Relaxed structures: F-43m ZnTe(100) on I-42m Cu2CdSiTe4(001)

2 cells of ZnTe(100) on 1 of Cu2CdSiTe4(001), with [001] along [100]; the film is strained by +0.6% and +0.6% in the plane and −0.6% along its normal. The learned potential PET-MAD placed the film on the substrate, for up to three pairs of terminations. DFT then relaxed up to 6 Å on each side of the interface, with the rest of the substrate held and the rest of the film rigid, and the same atoms of each slab alone.

The interface (4 Cd, 8 Cu, 4 Si, 28 Te and 12 Zn atoms), relaxed in r2SCAN+rVV10:
56
Lattice="6.1193 0 0 0 6.1193 0 0 0 53.76" pbc="T T F"
Cu 3.054 0.032 7.388
Te 4.938 1.543 7.395
Te 1.202 4.6 7.392
Cd 3.054 3.055 8.932
Si 6.117 0.001 9.027
Te 1.423 1.406 10.601
Te 4.691 4.713 10.596
Cu 3.06 0 11.949
Cu 0 3.06 11.949
Te 4.465 1.655 13.305
Te 1.655 4.465 13.305
Cd 0 0 14.896
Si 3.06 3.06 14.896
Te 1.655 1.655 16.487
Te 4.465 4.465 16.487
Cu 3.06 0 17.843
Cu 0 3.06 17.843
Te 4.714 1.405 19.199
Te 1.405 4.714 19.199
Si 0 0 20.79
Cd 3.06 3.06 20.79
Te 1.405 1.405 22.381
Te 4.714 4.714 22.381
Cu 3.06 0 23.737
Cu 0 3.06 23.737
Te 4.455 1.668 25.086
Te 1.666 4.449 25.086
Cd 6.118 6.115 26.621
Si 3.059 3.056 26.71
Te 1.59 1.648 28.252
Te 4.525 4.467 28.253
Cu 6.117 3.057 29.699
Zn 3.056 6.117 29.811
Te 4.665 1.531 31.133
Te 1.452 4.579 31.134
Zn 3.059 3.055 32.597
Zn 6.118 6.115 32.696
Te 1.544 1.541 34.152
Te 4.574 4.57 34.152
Zn 0 3.056 35.66
Zn 3.059 6.116 35.66
Te 4.589 1.526 37.172
Te 1.53 4.586 37.172
Zn 3.059 3.056 38.684
Zn 0 6.116 38.684
Te 1.53 1.526 40.197
Te 4.589 4.586 40.197
Zn 0 3.056 41.709
Zn 3.059 6.116 41.709
Te 4.601 1.538 43.22
Te 1.519 4.574 43.22
Zn 3.059 3.056 44.755
Zn 0.002 6.117 44.752
Te 1.719 1.336 46.336
Te 4.395 4.785 46.332
Zn 6.112 3.056 46.381

The strained slab of F-43m ZnTe(100) alone (12 Te and 12 Zn atoms), relaxed in r2SCAN+rVV10:
24
Lattice="6.1193 0 0 0 6.1193 0 0 0 28.8" pbc="T T F"
Zn 3.058 0.001 6.706
Te 4.783 1.722 6.748
Te 1.337 4.395 6.751
Zn 3.058 3.056 8.332
Zn 6.115 6.117 8.332
Te 1.54 1.516 9.862
Te 4.58 4.595 9.862
Zn 0.001 3.056 11.373
Zn 3.061 6.116 11.373
Te 4.591 1.526 12.885
Te 1.531 4.586 12.885
Zn 3.061 3.056 14.397
Zn 0.001 6.116 14.397
Te 1.531 1.526 15.909
Te 4.591 4.586 15.909
Zn 0.001 3.056 17.422
Zn 3.061 6.116 17.422
Te 4.602 1.538 18.933
Te 1.521 4.574 18.933
Zn 3.061 3.056 20.468
Zn 0.003 6.117 20.465
Te 1.72 1.336 22.049
Te 4.396 4.785 22.045
Zn 6.113 3.056 22.094

The interface (4 Cd, 8 Cu, 4 Si, 28 Te and 12 Zn atoms), relaxed in r2SCAN+rVV10:
56
Lattice="6.1193 0 0 0 6.1193 0 0 0 56" pbc="T T F"
Cu 3.054 0.032 6.983
Te 4.938 1.543 6.991
Te 1.202 4.6 6.987
Cd 3.054 3.055 8.528
Si 6.117 0.001 8.623
Te 1.423 1.406 10.197
Te 4.691 4.713 10.192
Cu 3.06 0 11.545
Cu 0 3.06 11.545
Te 4.465 1.655 12.901
Te 1.655 4.465 12.901
Cd 0 0 14.492
Si 3.06 3.06 14.492
Te 1.655 1.655 16.083
Te 4.465 4.465 16.083
Cu 3.06 0 17.439
Cu 0 3.06 17.439
Te 4.714 1.405 18.795
Te 1.405 4.714 18.795
Si 0 0 20.386
Cd 3.06 3.06 20.386
Te 1.405 1.405 21.977
Te 4.714 4.714 21.977
Cu 3.06 0 23.333
Cu 0 3.06 23.333
Te 4.484 1.645 24.678
Te 1.63 4.478 24.688
Si 3.061 3.062 26.24
Cd 6.117 0.002 26.344
Te 1.831 1.565 27.877
Te 4.332 4.528 27.875
Cu 5.868 2.697 28.564
Te 4.8 1.179 30.362
Zn 0.167 0.354 32.204
Zn 3.988 2.616 32.243
Te 2.045 1.465 33.63
Te 5.137 4.511 33.608
Zn 3.55 5.994 35.136
Zn 0.504 2.97 35.158
Te 5.089 1.425 36.654
Te 2.029 4.485 36.654
Zn 3.559 2.955 38.166
Zn 0.499 6.015 38.166
Te 2.029 1.425 39.678
Te 5.089 4.485 39.678
Zn 0.499 2.955 41.19
Zn 3.559 6.015 41.19
Te 5.089 1.425 42.703
Te 2.029 4.485 42.703
Zn 3.573 2.938 44.207
Zn 0.484 6.03 44.206
Te 2.027 1.426 45.736
Te 5.086 4.486 45.734
Zn 0.91 3.369 47.115
Zn 3.146 5.603 47.118
Te 2.025 4.487 49.041

The strained slab of F-43m ZnTe(100) alone (12 Te and 12 Zn atoms), relaxed in r2SCAN+rVV10:
24
Lattice="6.1193 0 0 0 6.1193 0 0 0 32" pbc="T T F"
Te 5.09 1.417 6.624
Zn 0.094 0.309 8.544
Zn 3.981 2.54 8.543
Te 2.037 1.424 9.941
Te 5.097 4.482 9.94
Zn 0.521 2.967 11.468
Zn 3.55 5.996 11.467
Te 5.097 1.42 12.975
Te 2.038 4.48 12.975
Zn 3.567 2.95 14.487
Zn 0.508 6.01 14.487
Te 2.038 1.42 15.999
Te 5.097 4.48 15.999
Zn 0.508 2.95 17.511
Zn 3.567 6.01 17.511
Te 5.097 1.42 19.023
Te 2.038 4.48 19.023
Zn 3.582 2.933 20.528
Zn 0.492 6.025 20.527
Te 2.036 1.421 22.057
Te 5.095 4.481 22.055
Zn 0.918 3.364 23.436
Zn 3.154 5.598 23.439
Te 2.033 4.481 25.362
